Relaxed point defects in RbCuO (I4/mmm)

Each is one defect in a periodic cell, named by the atoms that it adds and removes. Nearby atoms may have rearranged, and its site needn't be the most stable one. Unless it was free, the lattice is the bulk crystal's, which may come from another functional.

One Cu vacancy (Cu15O16Rb16, charge -1), loosely relaxed in r2SCAN+rVV10:
47
Lattice="9.3955 0 -5.7733 0 -9.3955 -5.7733 0 9.3955 -5.7733" pbc="T T T"
O 9.387 -2.569 -14.471
Cu 8.102 -1.281 -14.489
O 6.812 0.001 -14.467
Cu 8.109 1.278 -14.455
Rb 9.289 -2.682 -11.55
Rb 9.378 2.84 -11.551
O 7.257 4.687 -11.551
O 7.256 -4.718 -11.548
Cu 5.952 -3.449 -11.546
O 4.684 -2.145 -11.548
Rb 6.713 -0.105 -11.546
Rb 2.921 0.107 -11.549
O 4.927 1.927 -11.544
Cu 6.013 3.325 -11.547
Cu 5.957 5.947 -11.548
Rb 9.393 6.544 -11.548
Rb 1.92 4.689 -8.751
Rb 7.546 -4.706 -8.654
Rb 4.69 -1.856 -8.653
Cu 1.276 -1.281 -8.682
O 2.571 0.001 -8.663
Cu 1.273 1.271 -8.656
Rb 4.69 1.92 -8.743
O 0.001 2.567 -8.663
Rb 7.546 4.689 -8.672
Rb 4.69 7.541 -8.672
Rb 4.689 -7.473 -8.573
Rb 1.913 -4.703 -8.578
O 9.393 -2.573 -8.627
Cu 8.107 -1.287 -8.606
O 6.816 -0.007 -8.622
Cu 8.111 1.273 -8.641
Rb 0.108 -6.481 -5.777
O 1.924 -4.469 -5.778
Cu 3.327 -3.39 -5.78
O 4.693 -2.151 -5.777
Rb 2.847 -0.021 -5.777
Rb 6.539 -0.004 -5.772
O 4.68 2.11 -5.768
Cu 3.395 3.398 -5.774
Cu 5.969 3.391 -5.772
O 2.107 4.683 -5.777
Cu 3.393 5.968 -5.777
Cu 1.278 -1.28 -2.869
O 2.574 0.002 -2.891
Cu 1.275 1.272 -2.895
O 0 2.566 -2.893

One interstitial O atom (Cu16O17Rb16, charge -2), loosely relaxed in r2SCAN+rVV10:
49
Lattice="9.3955 0 -5.7733 0 -9.3955 -5.7733 0 9.3955 -5.7733" pbc="T T T"
Cu 8.124 -1.268 -14.427
O 6.834 0.014 -14.423
Cu 8.136 1.285 -14.427
Rb 9.367 -6.606 -11.551
O 7.22 -4.869 -11.616
O 4.532 -2.181 -11.612
Rb 2.795 -0.031 -11.554
Rb 9.381 6.551 -11.551
Rb 9.312 -2.891 -11.474
Rb 6.503 -0.084 -11.471
O 4.669 2.105 -11.53
Rb 9.32 2.766 -11.529
Cu 3.382 3.383 -11.537
Cu 5.953 3.397 -11.53
O 7.25 4.673 -11.53
Cu 5.962 5.956 -11.543
Cu 5.97 -3.431 -11.448
O 7.035 -2.362 -10.09
Rb 4.755 -7.48 -8.658
Rb 1.909 -4.64 -8.654
Rb 7.572 -4.635 -8.707
O 0.012 -2.557 -8.651
Rb 4.764 -1.828 -8.705
Cu 1.287 -1.259 -8.656
Cu 8.098 -1.294 -8.734
O 2.588 0.016 -8.665
Cu 1.302 1.295 -8.661
O 0.021 2.579 -8.661
O 6.845 0.14 -8.553
Cu 8.182 1.332 -8.596
Rb 4.707 1.889 -8.635
Rb 1.887 4.707 -8.632
Rb 7.529 4.7 -8.624
Rb 4.7 7.523 -8.623
O 2.102 -4.726 -5.753
Cu 3.397 -3.444 -5.753
O 4.677 -2.152 -5.755
Rb 2.769 -0.078 -5.759
Rb 6.547 -0.015 -5.774
O 4.595 2.027 -5.756
Cu 3.3 3.304 -5.757
Cu 5.878 3.338 -5.799
O 2.023 4.598 -5.752
Cu 3.338 5.878 -5.792
O 2.646 0.069 -2.886
Cu 1.36 1.355 -2.887
O 0.073 2.639 -2.883
O 0.138 -2.547 -2.784
Cu 1.334 -1.215 -2.829

One interstitial O atom (Cu16O17Rb16, charge -1, atomic moments summing to 0.9 μB), loosely relaxed in r2SCAN+rVV10:
49
Lattice="9.3955 0 -5.7733 0 -9.3955 -5.7733 0 9.3955 -5.7733" pbc="T T T"
Cu 8.121 -1.271 -14.43
O 6.83 0.009 -14.429
Cu 8.133 1.278 -14.431
O 7.216 -4.82 -11.606
O 4.576 -2.185 -11.606
Rb 9.367 -6.586 -11.541
Rb 9.349 -2.883 -11.504
Rb 2.814 -0.03 -11.543
Rb 6.51 -0.047 -11.502
O 4.669 2.106 -11.532
Rb 9.328 2.773 -11.539
Cu 3.378 3.381 -11.54
Cu 5.951 3.397 -11.529
O 7.248 4.672 -11.529
Cu 5.96 5.954 -11.54
Rb 9.374 6.538 -11.54
Cu 6.005 -3.393 -11.386
O 7.039 -2.357 -10.084
Cu 8.07 -1.326 -8.773
Rb 7.564 -4.676 -8.677
O 0.006 -2.56 -8.657
Rb 4.722 -1.837 -8.677
Cu 1.281 -1.262 -8.658
O 2.582 0.01 -8.662
Cu 1.301 1.294 -8.658
O 0.015 2.573 -8.658
Rb 4.744 -7.491 -8.648
Rb 1.9 -4.651 -8.645
O 6.856 0.101 -8.565
Cu 8.174 1.319 -8.611
Rb 4.705 1.865 -8.646
Rb 1.863 4.704 -8.643
Rb 7.537 4.701 -8.641
Rb 4.702 7.532 -8.641
O 2.102 -4.725 -5.755
Cu 3.397 -3.445 -5.751
O 4.677 -2.153 -5.754
Rb 2.777 -0.069 -5.768
Rb 6.534 -0.021 -5.766
O 4.619 2.055 -5.754
Cu 3.328 3.331 -5.757
Cu 5.894 3.363 -5.783
O 2.049 4.619 -5.751
Cu 3.36 5.892 -5.78
O 2.628 0.054 -2.886
Cu 1.341 1.336 -2.888
O 0.059 2.621 -2.884
O 0.102 -2.538 -2.793
Cu 1.323 -1.225 -2.839

One interstitial Rb atom (Cu16O16Rb17, charge +1), loosely relaxed in r2SCAN+rVV10:
49
Lattice="9.3955 0 -5.7733 0 -9.3955 -5.7733 0 9.3955 -5.7733" pbc="T T T"
O 9.392 -2.569 -14.381
Cu 8.097 -1.295 -14.39
O 6.82 -0.003 -14.38
Cu 8.102 1.285 -14.393
O 7.263 -4.72 -11.553
O 4.683 -2.141 -11.553
O 4.679 2.138 -11.551
O 7.265 4.718 -11.551
Rb 9.392 -6.648 -11.544
Cu 5.972 -3.431 -11.549
Rb 2.752 -0.006 -11.544
Rb 6.203 -0.002 -11.549
Cu 5.964 3.435 -11.546
Rb 4.703 -7.496 -8.666
Rb 1.894 -4.692 -8.661
Rb 7.5 -4.704 -8.663
Rb 4.693 -1.897 -8.663
Cu 8.101 -1.296 -8.696
O 6.825 -0.003 -8.708
Cu 8.105 1.286 -8.695
Rb 4.695 1.894 -8.661
Rb 1.897 4.695 -8.657
Rb 7.5 4.7 -8.662
Rb 4.699 7.495 -8.661
Cu 1.289 -1.292 -8.619
O 2.572 -0.004 -8.61
Cu 1.297 1.289 -8.619
O 0 2.563 -8.61
Cu 3.4 -5.996 -5.778
O 2.134 -4.721 -5.773
Cu 3.433 -3.437 -5.771
Cu 5.999 -3.403 -5.778
Rb 0.003 -3.17 -5.78
O 4.72 -2.141 -5.777
Rb 0.001 -0.013 -5.775
Rb 3.196 -0.004 -5.784
Rb 6.641 0.004 -5.773
O 4.714 2.139 -5.777
Rb 0.003 3.189 -5.779
Cu 3.425 3.429 -5.773
Cu 5.985 3.411 -5.779
O 2.135 4.718 -5.771
Cu 3.413 5.982 -5.776
Rb 0.006 6.648 -5.771
O 0.003 -2.568 -2.933
Cu 1.294 -1.287 -2.922
O 2.575 0.002 -2.939
Cu 1.297 1.294 -2.925
O 0 2.567 -2.937

One interstitial Cu atom (Cu17O16Rb16, charge +1), relaxed in r2SCAN+rVV10:
49
Lattice="9.3955 0 -5.7733 0 -9.3955 -5.7733 0 9.3955 -5.7733" pbc="T T T"
Cu 8.064 -1.366 -14.526
O 6.752 -0.117 -14.392
Cu 8.059 1.147 -14.367
O 9.278 2.502 -14.348
Rb 9.358 6.527 -11.671
O 4.589 -2.042 -11.563
Rb 2.74 0.046 -11.583
Cu 5.936 -3.243 -11.472
Rb 6.514 0.036 -11.512
O 4.644 2.146 -11.496
Cu 6.025 -5.792 -11.383
O 7.322 -4.464 -11.385
Cu 6.038 5.997 -11.419
Cu 5.932 3.414 -11.292
O 7.268 4.658 -11.305
Cu 8.042 -3.364 -10.093
O 0.011 -2.59 -8.874
Cu 1.261 -1.26 -8.876
O 9.144 -2.645 -8.801
Rb 1.861 -4.737 -8.722
Rb 4.64 -1.85 -8.656
Cu 7.919 -1.262 -8.701
O 2.534 0.021 -8.677
Rb 1.729 4.66 -8.704
Rb 4.615 7.432 -8.66
Rb 4.565 -7.744 -8.592
O 6.713 0.08 -8.6
Cu 1.214 1.266 -8.614
Cu 8.051 1.307 -8.573
Rb 4.626 1.931 -8.591
O 9.383 2.541 -8.548
Rb 7.556 4.708 -8.507
Rb 7.025 -5.266 -8.271
Rb 0.548 -2.334 -6.138
O 2.115 4.693 -5.851
Cu 3.394 -5.935 -5.79
O 2.158 -4.602 -5.826
Cu 3.516 -3.388 -5.788
O 4.787 -2.088 -5.773
Rb 3.028 0.112 -5.812
Cu 3.357 6.019 -5.809
Rb 0.008 -6.452 -5.698
Rb 6.632 0.062 -5.734
Rb 0.012 2.802 -5.68
Cu 3.466 3.487 -5.746
O 4.817 2.266 -5.642
Cu 1.084 -1.357 -3.026
O 2.423 -0.152 -2.987
Cu 1.189 1.185 -2.885

O in place of one Rb atom (Cu16O17Rb15, charge -1), relaxed in r2SCAN+rVV10:
48
Lattice="9.3955 0 -5.7733 0 -9.3955 -5.7733 0 9.3955 -5.7733" pbc="T T T"
O 9.351 -2.539 -14.35
Cu 8.077 -1.239 -14.374
O 6.8 0.058 -14.409
Cu 8.078 1.343 -14.413
O 9.366 2.62 -14.417
O 4.877 -2.271 -11.562
Cu 6.109 -6.084 -11.533
O 7.421 -4.829 -11.525
Cu 6.089 -3.581 -11.542
Rb 6.357 0.022 -11.546
O 4.821 2.292 -11.509
Cu 6.095 3.566 -11.518
O 7.382 4.855 -11.527
Rb 4.608 -1.782 -8.774
Cu 8.097 -1.187 -8.664
O 6.768 0.055 -8.669
Cu 8.044 1.347 -8.66
Rb 4.596 1.873 -8.695
Rb 1.829 4.712 -8.661
Rb 4.62 -7.537 -8.555
Rb 1.814 -4.657 -8.648
Rb 7.53 -4.642 -8.632
O 9.336 -2.489 -8.63
Cu 1.242 -1.247 -8.574
Cu 1.242 1.312 -8.603
O 9.343 2.615 -8.648
Rb 7.493 4.757 -8.644
Rb 4.678 7.634 -8.648
O 2.521 0.033 -8.543
O 2.398 7.021 -7.25
Cu 3.409 6.048 -5.99
Rb 0.2 -6.715 -5.753
Cu 3.503 -5.872 -5.77
O 2.164 -4.636 -5.792
Cu 3.453 -3.346 -5.812
Cu 6.051 -3.298 -5.807
O 4.73 -2.054 -5.847
Rb 2.867 0.027 -5.757
Rb 6.621 0.002 -5.758
Rb 0.025 2.898 -5.766
Rb 0.02 -2.819 -5.711
O 4.757 2.104 -5.744
Cu 3.521 3.436 -5.727
O 2.206 4.668 -5.699
Rb 0.126 6.726 -5.703
O 2.51 0.073 -2.991
Cu 1.185 1.278 -2.924
Cu 1.371 -1.324 -2.647

O in place of one Rb atom (Cu16O17Rb15, charge -3), loosely relaxed in r2SCAN+rVV10:
48
Lattice="9.3955 0 -5.7733 0 -9.3955 -5.7733 0 9.3955 -5.7733" pbc="T T T"
O 9.358 -2.518 -14.358
Cu 8.072 -1.229 -14.382
O 6.791 0.065 -14.411
Cu 8.064 1.349 -14.426
O 9.345 2.628 -14.429
Cu 6.169 -6.119 -11.501
O 7.495 -4.87 -11.51
Cu 6.168 -3.589 -11.51
O 4.973 -2.274 -11.515
Rb 6.393 0.014 -11.537
O 4.818 2.273 -11.508
Cu 6.106 3.536 -11.499
O 7.398 4.819 -11.498
Cu 6.079 6.075 -11.544
Rb 4.599 -1.787 -8.801
Rb 1.809 -4.659 -8.678
O 9.201 -2.505 -8.676
Cu 8.006 -1.173 -8.694
O 6.692 0.117 -8.669
Cu 7.983 1.399 -8.655
Rb 4.579 1.935 -8.66
Rb 4.604 -7.514 -8.578
Rb 7.484 -4.644 -8.631
Cu 1.242 -1.222 -8.575
O 2.52 0.062 -8.555
Cu 1.231 1.332 -8.615
O 9.278 2.677 -8.641
Rb 1.794 4.753 -8.624
Rb 7.467 4.798 -8.613
Rb 4.593 7.693 -8.547
O 2.407 6.965 -7.317
Cu 3.483 5.953 -5.911
Rb 0.223 -6.723 -5.778
Cu 3.509 -5.88 -5.772
O 2.175 -4.64 -5.803
Cu 3.471 -3.358 -5.815
O 4.757 -2.076 -5.837
Rb 2.892 0.02 -5.756
Rb 6.669 -0.042 -5.775
Rb 0.031 2.85 -5.752
Rb 0.221 6.707 -5.782
Rb 0.041 -2.801 -5.68
O 4.831 2.049 -5.735
Cu 3.549 3.368 -5.694
O 2.187 4.537 -5.654
O 2.5 0.179 -3.068
Cu 1.157 1.347 -2.961
Cu 1.285 -1.257 -2.759

O in place of one Rb atom (Cu16O17Rb15, charge -2, atomic moments summing to 0.9 μB), loosely relaxed in r2SCAN+rVV10:
48
Lattice="9.3955 0 -5.7733 0 -9.3955 -5.7733 0 9.3955 -5.7733" pbc="T T T"
O 9.354 -2.523 -14.356
Cu 8.072 -1.231 -14.381
O 6.792 0.062 -14.412
Cu 8.065 1.35 -14.417
O 9.349 2.63 -14.416
Cu 6.149 -6.11 -11.515
O 7.471 -4.861 -11.518
Cu 6.147 -3.591 -11.525
O 4.932 -2.29 -11.529
Rb 6.375 0.011 -11.543
O 4.824 2.278 -11.512
Cu 6.107 3.545 -11.504
O 7.393 4.834 -11.509
Rb 4.595 -1.781 -8.791
Rb 1.809 -4.648 -8.661
O 9.259 -2.49 -8.664
Cu 8.038 -1.176 -8.666
O 6.723 0.096 -8.663
Cu 7.998 1.391 -8.659
Rb 4.585 1.911 -8.681
Rb 4.611 -7.532 -8.57
Rb 7.505 -4.641 -8.631
Cu 1.24 -1.228 -8.571
Cu 1.23 1.328 -8.601
O 9.303 2.657 -8.645
Rb 1.805 4.737 -8.635
Rb 7.476 4.782 -8.629
Rb 4.631 7.664 -8.595
O 2.516 0.056 -8.548
O 2.396 6.997 -7.275
Cu 3.44 5.997 -5.958
Rb 0.218 -6.729 -5.763
Cu 3.511 -5.88 -5.773
O 2.175 -4.641 -5.796
Cu 3.466 -3.355 -5.817
Cu 6.069 -3.312 -5.785
O 4.748 -2.068 -5.844
Rb 2.89 0.02 -5.766
Rb 6.654 -0.02 -5.764
Rb 0.032 2.874 -5.758
Rb 0.039 -2.81 -5.701
O 4.804 2.069 -5.742
Cu 3.534 3.382 -5.697
O 2.203 4.592 -5.662
Rb 0.172 6.71 -5.741
O 2.492 0.13 -3.057
Cu 1.172 1.333 -2.97
Cu 1.331 -1.298 -2.702

O in place of one Cu atom (Cu15O17Rb16, charge -1), loosely relaxed in r2SCAN+rVV10:
48
Lattice="9.3955 0 -5.7733 0 -9.3955 -5.7733 0 9.3955 -5.7733" pbc="T T T"
Cu 8.138 -1.319 -14.484
O 6.832 -0.048 -14.486
Cu 8.101 1.254 -14.456
O 9.38 2.547 -14.417
O 7.244 -4.684 -11.552
Rb 2.928 0.338 -11.553
Rb 9.373 2.861 -11.551
Cu 6.11 3.323 -11.551
O 7.263 4.76 -11.556
Rb 9.386 -6.573 -11.55
Cu 5.928 -3.426 -11.547
Rb 9.263 -2.697 -11.549
O 4.662 -2.117 -11.548
Rb 6.812 -0.185 -11.548
O 5.165 1.836 -11.55
Rb 4.675 1.951 -8.803
Rb 1.962 4.591 -8.775
Rb 7.549 -4.71 -8.652
O 0.031 -2.61 -8.667
Rb 4.692 -1.84 -8.679
Cu 1.316 -1.321 -8.668
O 2.577 -0.005 -8.666
O 9.384 2.546 -8.686
Rb 7.552 4.683 -8.679
Cu 8.139 -1.32 -8.609
O 6.835 -0.048 -8.604
Cu 1.259 1.248 -8.641
Cu 8.104 1.252 -8.642
Rb 4.691 7.554 -8.646
Rb 4.68 -7.454 -8.523
Rb 1.965 -4.805 -8.542
O 2.629 -5.777 -5.756
O 1.842 -4.465 -5.769
Cu 5.916 -3.438 -5.779
Cu 3.263 -3.32 -5.774
O 4.634 -2.15 -5.776
Rb 2.832 0.043 -5.781
Rb 6.5 -0.014 -5.772
O 4.684 2.132 -5.774
Cu 3.406 3.429 -5.773
Cu 5.963 3.419 -5.776
O 2.102 4.696 -5.77
Cu 3.367 6.003 -5.773
Rb 0.024 6.58 -5.777
O 0.032 -2.61 -2.884
Cu 1.317 -1.321 -2.885
O 2.58 -0.007 -2.897
Cu 1.263 1.246 -2.923

O in place of one Cu atom (Cu15O17Rb16, charge -3), relaxed in r2SCAN+rVV10:
48
Lattice="9.3955 0 -5.7733 0 -9.3955 -5.7733 0 9.3955 -5.7733" pbc="T T T"
Cu 8.006 -1.314 -14.581
O 6.715 -0.046 -14.598
O 9.306 -2.554 -14.491
Cu 8.009 1.25 -14.433
O 9.192 2.581 -14.288
O 5.087 2.056 -11.948
Rb 6.7 -0.03 -11.676
Cu 6.172 3.43 -11.709
O 7.272 -4.606 -11.572
Cu 5.972 -3.356 -11.592
Rb 9.232 -2.506 -11.628
O 4.701 -2.074 -11.605
Rb 2.949 0.12 -11.573
O 7.388 4.786 -11.523
Rb 9.242 -6.515 -11.432
O 2.139 2.329 -10.305
Rb 4.535 1.973 -9.051
Rb 4.734 -7.638 -8.915
O 6.736 0.013 -8.805
Cu 1.247 1.327 -8.814
Rb 1.797 4.601 -8.814
Rb 7.49 -4.67 -8.662
Rb 4.597 -1.916 -8.705
Cu 1.205 -1.271 -8.701
Cu 8.019 -1.276 -8.683
O 2.559 -0.091 -8.671
Cu 8.068 1.255 -8.716
Rb 7.72 4.666 -8.692
Rb 4.661 7.468 -8.713
O 9.295 -2.558 -8.603
Rb 2.814 -5.862 -6.857
O 4.766 2.166 -6
O 4.992 -1.888 -5.859
Rb 2.861 0.091 -5.927
Rb 6.73 0.141 -5.907
Cu 3.469 3.444 -5.918
Cu 5.996 3.495 -5.912
O 2.178 4.705 -5.88
Cu 6.141 -3.289 -5.794
Cu 3.437 6.003 -5.835
Cu 3.52 -2.962 -5.72
Rb 0.09 2.881 -5.741
Rb 0.145 6.579 -5.743
O 1.999 -3.786 -5.518
O 2.565 -0.072 -3.014
Cu 1.24 -1.33 -2.93
Cu 1.256 1.187 -2.938
O 0.004 2.482 -2.804

O in place of one Cu atom (Cu15O17Rb16, charge -2, atomic moments summing to 0.9 μB), loosely relaxed in r2SCAN+rVV10:
48
Lattice="9.3955 0 -5.7733 0 -9.3955 -5.7733 0 9.3955 -5.7733" pbc="T T T"
Cu 8.028 -1.278 -14.577
O 6.735 -0.016 -14.598
O 9.316 -2.528 -14.489
Cu 8.039 1.249 -14.435
O 9.281 2.53 -14.281
O 5.054 2.043 -11.934
Rb 6.692 -0.047 -11.657
Cu 6.152 3.411 -11.715
O 7.247 -4.621 -11.568
Cu 5.961 -3.358 -11.593
Rb 9.204 -2.52 -11.605
O 4.695 -2.072 -11.592
Rb 2.975 0.084 -11.62
Cu 6.111 6.081 -11.56
Rb 9.234 -6.447 -11.481
O 7.366 4.768 -11.526
O 2.148 2.314 -10.265
Rb 4.618 1.981 -9.016
Rb 4.725 -7.628 -8.936
Cu 1.305 1.362 -8.902
O 6.741 0.009 -8.801
Rb 1.814 4.664 -8.765
Rb 7.534 -4.676 -8.664
Rb 4.605 -1.907 -8.704
Cu 1.208 -1.261 -8.7
Cu 8.028 -1.277 -8.684
O 2.532 -0.042 -8.676
Cu 8.067 1.256 -8.709
Rb 7.71 4.671 -8.679
Rb 4.668 7.476 -8.7
O 9.306 -2.557 -8.605
Rb 2.806 -5.896 -6.934
O 4.736 2.159 -6.013
Rb 2.869 0.089 -5.886
Rb 6.712 0.134 -5.918
Cu 3.447 3.445 -5.931
Cu 5.972 3.483 -5.916
O 2.166 4.716 -5.878
O 4.958 -1.915 -5.841
Cu 3.429 6.009 -5.825
Rb 0.127 6.582 -5.76
Cu 3.49 -2.994 -5.719
Rb 0.093 2.909 -5.693
O 1.978 -3.852 -5.542
O 2.567 -0.064 -3.014
Cu 1.246 -1.326 -2.929
Cu 1.253 1.191 -2.939
O 0 2.484 -2.795

Rb in place of one O atom (Cu16O15Rb17, charge +1), loosely relaxed in r2SCAN+rVV10:
48
Lattice="9.3955 0 -5.7733 0 -9.3955 -5.7733 0 9.3955 -5.7733" pbc="T T T"
Cu 8.175 -1.41 -14.408
O 6.887 -0.125 -14.402
Cu 8.146 1.176 -14.278
O 4.727 -2.099 -11.588
O 4.729 2.135 -11.579
Cu 6.014 3.425 -11.601
O 7.28 4.729 -11.598
Cu 6.032 -5.964 -11.521
O 7.284 -4.654 -11.494
Cu 6.017 -3.37 -11.54
Rb 2.965 0 -11.519
Rb 6.478 0.063 -11.512
Rb 9.299 -7.815 -11.411
Rb 9.284 -1.827 -11.391
Rb 2.304 -4.67 -8.96
Rb 7.318 4.708 -8.751
Rb 4.788 -7.542 -8.669
Rb 7.628 -4.699 -8.668
Rb 4.781 -1.848 -8.678
Cu 8.156 1.4 -8.67
Rb 4.678 1.898 -8.695
Rb 1.79 4.698 -8.734
Rb 4.671 7.51 -8.703
Cu 1.339 -1.392 -8.616
O 2.602 -0.082 -8.637
O 6.871 0.114 -8.616
Cu 1.321 1.198 -8.556
O 0.023 2.477 -8.612
O 0.071 -2.707 -8.498
Cu 8.139 -1.179 -8.506
Rb 0.371 -4.817 -6.529
O 2.178 4.706 -5.969
Cu 3.472 3.425 -5.918
Cu 3.457 6.003 -5.93
Cu 3.517 -5.843 -5.797
Cu 3.48 -3.586 -5.802
Cu 5.971 -3.4 -5.842
O 4.653 -2.141 -5.818
O 4.75 2.143 -5.799
Rb 6.392 -0.073 -5.739
Rb 2.918 0.027 -5.746
Rb 0.026 2.888 -5.744
Rb 0.031 6.512 -5.714
O 2.599 0.083 -2.853
Cu 1.34 1.394 -2.856
O 0.019 -2.478 -2.799
Cu 1.309 -1.191 -2.768
O 0.057 2.69 -2.79

Cu in place of one O atom (Cu17O15Rb16, charge +1), relaxed in r2SCAN+rVV10:
48
Lattice="9.3955 0 -5.7733 0 -9.3955 -5.7733 0 9.3955 -5.7733" pbc="T T T"
Cu 8.136 -1.305 -14.451
O 6.835 -0.034 -14.424
Cu 8.118 1.249 -14.399
O 4.693 -2.133 -11.552
Rb 9.057 -6.965 -11.519
Cu 5.966 -5.958 -11.548
O 7.285 -4.694 -11.532
Cu 5.967 -3.429 -11.547
Rb 9.074 -2.44 -11.518
Rb 2.839 0.018 -11.537
Rb 6.502 0.022 -11.536
O 4.727 2.145 -11.53
Cu 6.007 3.435 -11.521
O 7.307 4.7 -11.528
Cu 6.005 5.962 -11.522
Rb 1.875 -4.694 -8.976
Rb 4.714 -7.528 -8.673
Rb 7.556 -4.7 -8.657
Rb 4.706 -1.866 -8.675
O 2.586 -0.016 -8.651
Cu 1.291 1.259 -8.658
Cu 8.14 1.3 -8.677
O 0.003 2.545 -8.667
O 0.027 -2.599 -8.63
Cu 1.309 -1.31 -8.635
Cu 8.115 -1.254 -8.619
O 6.835 0.032 -8.645
Rb 4.699 1.868 -8.645
Rb 1.835 4.698 -8.631
Rb 7.539 4.698 -8.63
Rb 4.695 7.531 -8.646
Cu 1.614 -4.709 -6.053
Cu 3.413 3.411 -5.86
O 2.119 4.695 -5.923
Cu 3.417 5.975 -5.865
Cu 3.527 -5.889 -5.804
Cu 3.526 -3.522 -5.802
O 4.717 -2.152 -5.757
Rb 2.832 -0.015 -5.763
Rb 6.486 -0.021 -5.762
O 4.697 2.134 -5.774
Rb 0.004 2.788 -5.79
Rb 0.011 6.609 -5.787
O 0.002 -2.546 -2.89
Cu 1.286 -1.255 -2.884
O 2.584 0.018 -2.875
Cu 1.314 1.317 -2.866
O 0.026 2.6 -2.866

Cu in place of one O atom (Cu17O15Rb16, charge -1), loosely relaxed in r2SCAN+rVV10:
48
Lattice="9.3955 0 -5.7733 0 -9.3955 -5.7733 0 9.3955 -5.7733" pbc="T T T"
O 9.305 -2.545 -14.528
Cu 8.034 -1.25 -14.497
O 9.371 2.545 -14.491
O 6.748 0.036 -14.423
Cu 8.059 1.294 -14.422
O 7.132 -4.689 -11.651
Cu 6.253 3.361 -11.693
O 7.488 4.707 -11.739
Rb 9.035 -6.834 -11.632
Cu 5.86 -3.397 -11.562
Rb 9.1 -2.64 -11.626
Rb 2.873 0.18 -11.551
O 4.607 -2.075 -11.499
Rb 6.606 -0.07 -11.541
O 4.953 2.07 -11.549
Cu 3.949 3.575 -11.079
Rb 1.726 -4.698 -8.824
Rb 7.59 -4.7 -8.8
O 9.29 2.545 -8.78
Rb 7.41 4.698 -8.775
O 9.373 -2.546 -8.723
Cu 1.217 -1.281 -8.713
Cu 8.059 -1.3 -8.657
O 2.538 -0.03 -8.66
O 6.744 -0.049 -8.651
Cu 8.023 1.246 -8.747
Cu 1.252 1.258 -8.677
Rb 4.623 -7.454 -8.6
Rb 4.619 -1.945 -8.606
Rb 4.665 1.808 -8.598
Rb 4.666 7.586 -8.608
Rb 1.734 4.699 -8.513
Cu 6.215 -3.376 -5.904
Cu 1.968 -4.778 -5.783
O 4.924 -2.07 -5.778
Rb 2.861 -0.154 -5.777
Rb 6.549 0.056 -5.769
Rb 0.057 2.751 -5.848
Cu 3.336 3.403 -5.752
Cu 5.845 3.429 -5.792
O 2.074 4.713 -5.792
Cu 3.341 6.018 -5.762
Rb 0.042 6.663 -5.843
O 4.599 2.1 -5.722
Cu 3.893 -3.562 -5.32
Cu 1.209 1.286 -2.955
Cu 1.251 -1.253 -2.914
O 2.535 0.038 -2.892

Cu in place of one O atom (Cu17O15Rb16, charge -3, atomic moments summing to 0.9 μB), relaxed in r2SCAN+rVV10:
48
Lattice="9.3955 0 -5.7733 0 -9.3955 -5.7733 0 9.3955 -5.7733" pbc="T T T"
O 9.36 -2.551 -14.454
Cu 8.069 -1.273 -14.48
O 6.76 -0.009 -14.424
Cu 8.068 1.263 -14.382
O 9.358 2.543 -14.403
O 7.129 -4.664 -11.552
Cu 5.838 -3.389 -11.553
O 4.593 -2.055 -11.552
Rb 2.882 0.168 -11.551
Cu 3.91 3.591 -11.586
Rb 9.044 -6.834 -11.544
Rb 9.066 -2.59 -11.537
Rb 6.595 -0.083 -11.546
O 4.962 2.025 -11.549
Cu 6.277 3.313 -11.546
O 7.519 4.662 -11.544
Cu 6.257 6.005 -11.546
Rb 1.801 -4.694 -8.762
Rb 7.545 -4.705 -8.674
Cu 1.256 -1.269 -8.665
O 2.573 -0.004 -8.665
O 6.759 0.004 -8.662
Cu 1.258 1.263 -8.658
Cu 8.069 1.271 -8.706
Rb 4.664 1.894 -8.697
O 9.364 2.547 -8.687
Rb 4.67 7.49 -8.705
Rb 4.673 -7.519 -8.635
O 9.349 -2.55 -8.618
Rb 4.672 -1.893 -8.63
Cu 8.064 -1.264 -8.606
Rb 7.556 4.696 -8.646
Rb 1.799 4.7 -8.534
Cu 1.892 -4.72 -5.769
Cu 3.859 -3.525 -5.808
O 5.004 -2.028 -5.776
Rb 2.897 -0.146 -5.778
Rb 6.588 0.082 -5.769
O 4.617 2.091 -5.775
Rb 0.083 2.742 -5.77
Cu 3.35 3.396 -5.765
Cu 5.852 3.436 -5.781
O 2.079 4.705 -5.757
Cu 3.334 6.026 -5.766
Rb 0.047 6.639 -5.764
Cu 1.253 -1.274 -2.882
O 2.57 -0.01 -2.893
Cu 1.259 1.262 -2.891

Cu in place of one O atom (Cu17O15Rb16, charge -2, atomic moments summing to 1.6 μB), relaxed in r2SCAN+rVV10:
48
Lattice="9.3955 0 -5.7733 0 -9.3955 -5.7733 0 9.3955 -5.7733" pbc="T T T"
Cu 8.068 -1.273 -14.48
O 9.357 -2.55 -14.449
O 6.766 -0.006 -14.43
Cu 8.065 1.267 -14.376
O 9.35 2.549 -14.406
O 7.169 -4.672 -11.551
Cu 5.875 -3.401 -11.552
O 4.626 -2.076 -11.553
Rb 2.902 0.157 -11.553
O 4.983 2.036 -11.551
Cu 6.256 3.344 -11.551
Cu 6.244 5.995 -11.55
Rb 9.069 -6.838 -11.547
Rb 9.093 -2.552 -11.541
Rb 6.597 -0.078 -11.547
Cu 3.837 3.528 -11.542
O 7.509 4.671 -11.547
Rb 1.796 -4.694 -8.761
Rb 7.544 -4.698 -8.677
Cu 1.253 -1.267 -8.664
O 2.559 0.005 -8.667
O 6.765 0.002 -8.665
Cu 1.251 1.273 -8.655
Cu 8.068 1.272 -8.716
Rb 4.665 1.887 -8.692
O 9.356 2.55 -8.684
Rb 4.663 7.504 -8.698
Rb 4.668 -7.523 -8.638
O 9.35 -2.549 -8.627
Rb 4.662 -1.881 -8.635
Cu 8.066 -1.268 -8.609
Rb 7.55 4.699 -8.648
Rb 1.788 4.702 -8.539
Cu 1.88 -4.713 -5.763
Cu 3.798 -3.522 -5.782
O 4.987 -2.075 -5.78
Rb 2.9 -0.141 -5.779
Rb 6.581 0.066 -5.773
O 4.639 2.101 -5.778
Rb 0.077 2.738 -5.769
Cu 3.364 3.397 -5.77
Cu 5.88 3.436 -5.78
O 2.091 4.703 -5.763
Cu 3.358 6.014 -5.771
Rb 0.057 6.65 -5.767
Cu 1.251 -1.272 -2.883
O 2.559 -0.003 -2.895
Cu 1.254 1.27 -2.893
